Relaxed structures: P-3m1 BaMg2P2(0001) on P-3m1 BaMg2Sb2(0001)

9 cells of BaMg2P2(0001) on 7 of BaMg2Sb2(0001), with [1-210] along [5-4-10]; the film is strained by −3.2% and −3.2% in the plane and +1.7% along its normal. The learned potential PET-MAD placed the film on the substrate, for up to three pairs of terminations. DFT then relaxed up to 6 Å on each side of the interface, with the rest of the substrate held and the rest of the film rigid, and the same atoms of each slab alone.

The interface (48 Ba, 96 Mg, 54 P and 42 Sb atoms), relaxed in r2SCAN+rVV10:
240
Lattice="-2.3879 12.4081 0 -9.5518 -8.2721 0 0 0 60.48" pbc="T T F"
Mg -9.556 -2.755 7.533
Mg -4.78 -2.755 7.533
Mg -7.168 1.381 7.533
Mg -2.392 1.381 7.533
Mg -9.556 5.517 7.533
Mg -4.78 5.517 7.533
Mg -2.392 9.653 7.533
Sb -9.554 -5.514 8.066
Sb -7.166 -1.378 8.066
Sb -2.39 -1.378 8.066
Sb -9.554 2.758 8.066
Sb -4.778 2.758 8.066
Sb -7.166 6.894 8.066
Sb -2.39 6.894 8.066
Ba -9.55 -8.269 10.37
Ba -7.162 -4.133 10.37
Ba -9.55 0.003 10.37
Ba -4.774 0.003 10.37
Ba -7.162 4.139 10.37
Ba -2.387 4.139 10.37
Ba -4.774 8.275 10.37
Sb -9.552 -2.757 12.553
Sb -4.776 -2.757 12.553
Sb -7.164 1.379 12.553
Sb -2.388 1.379 12.553
Sb -9.552 5.515 12.553
Sb -4.776 5.515 12.553
Sb -2.388 9.651 12.553
Mg -9.552 -5.515 13.43
Mg -7.164 -1.379 13.43
Mg -2.388 -1.379 13.43
Mg -9.552 2.757 13.43
Mg -4.776 2.757 13.43
Mg -7.164 6.893 13.43
Mg -2.388 6.893 13.43
Mg -9.552 -2.757 15.448
Mg -4.776 -2.757 15.448
Mg -7.164 1.379 15.448
Mg -2.388 1.379 15.448
Mg -9.552 5.515 15.448
Mg -4.776 5.515 15.448
Mg -2.388 9.651 15.448
Sb -9.552 -5.515 16.326
Sb -7.164 -1.379 16.326
Sb -2.388 -1.379 16.326
Sb -9.552 2.757 16.326
Sb -4.776 2.757 16.326
Sb -7.164 6.893 16.326
Sb -2.388 6.893 16.326
Ba -7.164 -4.136 18.514
Ba -9.552 0 18.514
Ba -4.776 0 18.514
Ba 0 0 18.514
Ba -7.164 4.136 18.514
Ba -2.388 4.136 18.514
Ba -4.776 8.272 18.514
Sb -9.552 -2.757 20.702
Sb -4.776 -2.757 20.702
Sb -7.164 1.379 20.702
Sb -2.388 1.379 20.702
Sb -9.552 5.515 20.702
Sb -4.776 5.515 20.702
Sb -2.388 9.651 20.702
Mg -9.552 -5.515 21.579
Mg -7.164 -1.379 21.579
Mg -2.388 -1.379 21.579
Mg -9.552 2.757 21.579
Mg -4.776 2.757 21.579
Mg -7.164 6.893 21.579
Mg -2.388 6.893 21.579
Mg -9.552 -2.757 23.597
Mg -4.776 -2.757 23.597
Mg -7.164 1.379 23.597
Mg -2.388 1.379 23.597
Mg -9.552 5.515 23.597
Mg -4.776 5.515 23.597
Mg -2.388 9.651 23.597
Sb -9.552 -5.515 24.475
Sb -7.164 -1.379 24.475
Sb -2.388 -1.379 24.475
Sb -9.552 2.757 24.475
Sb -4.776 2.757 24.475
Sb -7.164 6.893 24.475
Sb -2.388 6.893 24.475
Ba -7.141 -4.058 26.621
Ba -9.553 -0.002 26.588
Ba -7.245 4.115 26.621
Ba -4.72 8.21 26.621
Ba -0.068 -0.028 26.716
Ba -4.766 0.069 26.716
Ba -2.333 4.091 26.716
Sb -4.624 -2.806 28.743
Sb -4.892 5.4 28.743
Sb -9.59 5.667 28.742
Sb -9.386 -2.565 28.871
Sb -7.418 1.423 28.871
Sb -2.304 9.406 28.87
Sb -2.389 1.375 29.422
Mg -7.165 6.889 29.695
Mg -9.308 -5.175 29.819
Mg -2.215 -1.764 29.818
Mg -6.581 -1.118 29.838
Mg -5.194 2.792 29.819
Mg -10.072 3.127 29.835
Mg -2.453 6.245 29.842
Mg -4.259 -3.099 31.67
Mg -8.628 -2.079 31.684
Mg -8.224 1.829 31.685
Mg -5.326 5.227 31.671
Mg -9.522 6.121 31.669
Mg -2.255 8.505 31.681
Mg -0.831 -0.142 31.921
Mg -4.477 0.78 31.92
Mg -1.857 3.473 31.92
P -8.87 -4.498 32.409
P -5.928 -1.337 32.367
P -6.007 2.828 32.41
P -10.214 3.794 32.366
P -2.965 5.788 32.37
P -7.165 6.886 32.38
P -4.23 9.918 32.409
P -9.554 -0.008 32.813
P -2.389 1.369 33.193
Ba -6.459 -3.709 34.586
Ba -7.896 4.523 34.587
Ba -4.754 7.434 34.586
Ba -9.472 -6.491 34.828
Ba -10.362 -2.335 34.766
Ba -3.269 -0.974 34.826
Ba -7.134 0.454 34.765
Ba -11.164 1.855 34.766
Ba -3.98 3.303 34.826
P -7.165 -5.983 36.881
P -3.981 -3.225 36.881
P -7.961 -1.847 36.881
P -0.797 -0.468 36.881
P -4.777 0.911 36.881
P -8.757 2.289 36.881
P -1.593 3.668 36.881
P -5.573 5.047 36.881
P -2.389 7.804 36.881
Mg -8.757 -4.145 37.661
Mg -5.573 -1.387 37.661
Mg -9.553 -0.009 37.661
Mg -2.389 1.37 37.661
Mg -6.369 2.749 37.661
Mg -10.349 4.127 37.661
Mg -3.185 5.506 37.661
Mg -7.165 6.885 37.661
Mg -3.981 9.642 37.661
Mg -7.164 -5.984 39.525
Mg -3.98 -3.227 39.525
Mg -7.96 -1.848 39.525
Mg -0.796 -0.469 39.525
Mg -4.776 0.909 39.525
Mg -8.756 2.288 39.525
Mg -1.592 3.667 39.525
Mg -5.572 5.045 39.525
Mg -2.388 7.803 39.525
P -8.756 -4.145 40.305
P -5.572 -1.388 40.305
P -9.552 -0.009 40.305
P -2.388 1.37 40.305
P -6.368 2.748 40.305
P -10.348 4.127 40.305
P -3.184 5.506 40.305
P -7.164 6.885 40.305
P -3.98 9.642 40.305
Ba -9.553 -6.443 42.447
Ba -6.369 -3.686 42.447
Ba -10.349 -2.307 42.447
Ba -3.185 -0.928 42.447
Ba -7.165 0.45 42.447
Ba -11.145 1.829 42.447
Ba -3.981 3.208 42.447
Ba -7.961 4.586 42.447
Ba -4.777 7.344 42.447
P -7.165 -5.983 44.591
P -3.981 -3.225 44.591
P -7.961 -1.847 44.591
P -0.797 -0.468 44.591
P -4.777 0.911 44.591
P -8.757 2.289 44.591
P -1.593 3.668 44.591
P -5.573 5.047 44.591
P -2.389 7.804 44.591
Mg -8.757 -4.145 45.371
Mg -5.573 -1.387 45.371
Mg -9.553 -0.009 45.371
Mg -2.389 1.37 45.371
Mg -6.369 2.749 45.371
Mg -10.349 4.127 45.371
Mg -3.185 5.506 45.371
Mg -7.165 6.885 45.371
Mg -3.981 9.642 45.371
Mg -7.164 -5.984 47.235
Mg -3.98 -3.227 47.235
Mg -7.96 -1.848 47.235
Mg -0.796 -0.469 47.235
Mg -4.776 0.909 47.235
Mg -8.756 2.288 47.235
Mg -1.592 3.667 47.235
Mg -5.572 5.045 47.235
Mg -2.388 7.803 47.235
P -8.756 -4.145 48.015
P -5.572 -1.388 48.015
P -9.552 -0.009 48.015
P -2.388 1.37 48.015
P -6.368 2.748 48.015
P -10.348 4.127 48.015
P -3.184 5.506 48.015
P -7.164 6.885 48.015
P -3.98 9.642 48.015
Ba -9.553 -6.441 50.142
Ba -6.369 -3.683 50.142
Ba -10.349 -2.305 50.142
Ba -3.185 -0.926 50.142
Ba -7.165 0.453 50.142
Ba -11.145 1.831 50.142
Ba -3.981 3.21 50.142
Ba -7.961 4.589 50.142
Ba -4.777 7.346 50.142
P -7.164 -5.986 52.352
P -3.98 -3.229 52.352
P -7.96 -1.85 52.352
P -0.796 -0.471 52.352
P -4.776 0.908 52.352
P -8.756 2.286 52.352
P -1.592 3.665 52.352
P -5.572 5.043 52.352
P -2.388 7.801 52.352
Mg -8.758 -4.148 52.969
Mg -5.575 -1.391 52.969
Mg -9.554 -0.012 52.969
Mg -2.391 1.367 52.969
Mg -6.37 2.745 52.969
Mg -10.35 4.124 52.969
Mg -3.187 5.503 52.969
Mg -7.166 6.882 52.969
Mg -3.983 9.639 52.969

The strained slab of P-3m1 BaMg2P2(0001) alone (27 Ba, 54 Mg and 54 P atoms), relaxed in r2SCAN+rVV10:
135
Lattice="-2.3879 12.4081 0 -9.5518 -8.2721 0 0 0 34.56" pbc="T T F"
Mg -7.165 -5.985 6.75
Mg -3.981 -3.227 6.75
Mg -7.961 -1.849 6.75
Mg -0.797 -0.47 6.75
Mg -4.777 0.909 6.75
Mg -1.593 3.666 6.75
Mg -5.573 5.045 6.75
Mg -8.757 2.288 6.75
Mg -2.389 7.802 6.75
P -8.758 -4.146 7.372
P -5.573 -1.389 7.372
P -9.553 -0.01 7.371
P -2.389 1.369 7.371
P -6.369 2.747 7.371
P -10.349 4.125 7.372
P -3.185 5.505 7.372
P -7.166 6.884 7.371
P -3.981 9.641 7.372
Ba -9.553 -6.445 9.568
Ba -6.369 -3.688 9.567
Ba -10.348 -2.309 9.567
Ba -3.185 -0.931 9.568
Ba -7.165 0.449 9.568
Ba -11.145 1.827 9.568
Ba -3.981 3.206 9.567
Ba -7.961 4.585 9.567
Ba -4.777 7.342 9.568
P -7.164 -5.985 11.713
P -3.98 -3.227 11.713
P -7.96 -1.849 11.713
P -0.796 -0.47 11.713
P -4.776 0.909 11.713
P -8.756 2.288 11.713
P -1.592 3.666 11.713
P -5.572 5.045 11.713
P -2.388 7.802 11.713
Mg -8.756 -4.147 12.493
Mg -5.572 -1.389 12.493
Mg -9.552 -0.011 12.493
Mg -2.388 1.368 12.493
Mg -6.368 2.747 12.493
Mg -10.348 4.125 12.493
Mg -3.184 5.504 12.493
Mg -7.164 6.883 12.493
Mg -3.98 9.64 12.493
Mg -7.163 -5.986 14.357
Mg -3.979 -3.229 14.357
Mg -7.959 -1.85 14.357
Mg -0.795 -0.471 14.357
Mg -4.775 0.908 14.357
Mg -8.755 2.286 14.357
Mg -1.591 3.665 14.357
Mg -5.571 5.044 14.357
Mg -2.387 7.801 14.357
P -8.755 -4.147 15.137
P -5.571 -1.389 15.137
P -9.551 -0.011 15.137
P -2.387 1.368 15.137
P -6.367 2.747 15.137
P -10.347 4.125 15.137
P -3.183 5.504 15.137
P -7.163 6.883 15.137
P -3.979 9.64 15.137
Ba -9.552 -6.445 17.279
Ba -6.368 -3.688 17.279
Ba -10.348 -2.309 17.279
Ba -3.184 -0.93 17.279
Ba -7.164 0.448 17.279
Ba -11.144 1.827 17.279
Ba -3.98 3.206 17.279
Ba -7.96 4.584 17.279
Ba -4.776 7.342 17.279
P -7.164 -5.985 19.423
P -3.98 -3.227 19.423
P -7.96 -1.849 19.423
P -0.796 -0.47 19.423
P -4.776 0.909 19.423
P -8.756 2.288 19.423
P -1.592 3.666 19.423
P -5.572 5.045 19.423
P -2.388 7.802 19.423
Mg -8.756 -4.147 20.203
Mg -5.572 -1.389 20.203
Mg -9.552 -0.011 20.203
Mg -2.388 1.368 20.203
Mg -6.368 2.747 20.203
Mg -10.348 4.125 20.203
Mg -3.184 5.504 20.203
Mg -7.164 6.883 20.203
Mg -3.98 9.64 20.203
Mg -7.163 -5.986 22.067
Mg -3.979 -3.229 22.067
Mg -7.959 -1.85 22.067
Mg -0.795 -0.471 22.067
Mg -4.775 0.908 22.067
Mg -8.755 2.286 22.067
Mg -1.591 3.665 22.067
Mg -5.571 5.044 22.067
Mg -2.387 7.801 22.067
P -8.755 -4.147 22.847
P -5.571 -1.389 22.847
P -9.551 -0.011 22.847
P -2.387 1.368 22.847
P -6.367 2.747 22.847
P -10.347 4.125 22.847
P -3.183 5.504 22.847
P -7.163 6.883 22.847
P -3.979 9.64 22.847
Ba -9.552 -6.443 24.974
Ba -6.368 -3.685 24.974
Ba -10.348 -2.307 24.974
Ba -3.184 -0.928 24.974
Ba -7.164 0.451 24.974
Ba -11.144 1.829 24.974
Ba -3.98 3.208 24.974
Ba -7.96 4.587 24.974
Ba -4.776 7.344 24.974
P -7.163 -5.988 27.184
P -3.979 -3.231 27.184
P -7.959 -1.852 27.184
P -0.795 -0.473 27.184
P -4.775 0.906 27.184
P -8.755 2.284 27.184
P -1.591 3.663 27.184
P -5.571 5.042 27.184
P -2.387 7.799 27.184
Mg -8.757 -4.15 27.801
Mg -5.573 -1.392 27.801
Mg -9.553 -0.014 27.801
Mg -2.389 1.365 27.801
Mg -6.369 2.744 27.801
Mg -10.349 4.122 27.801
Mg -3.185 5.501 27.801
Mg -7.165 6.88 27.801
Mg -3.981 9.637 27.801
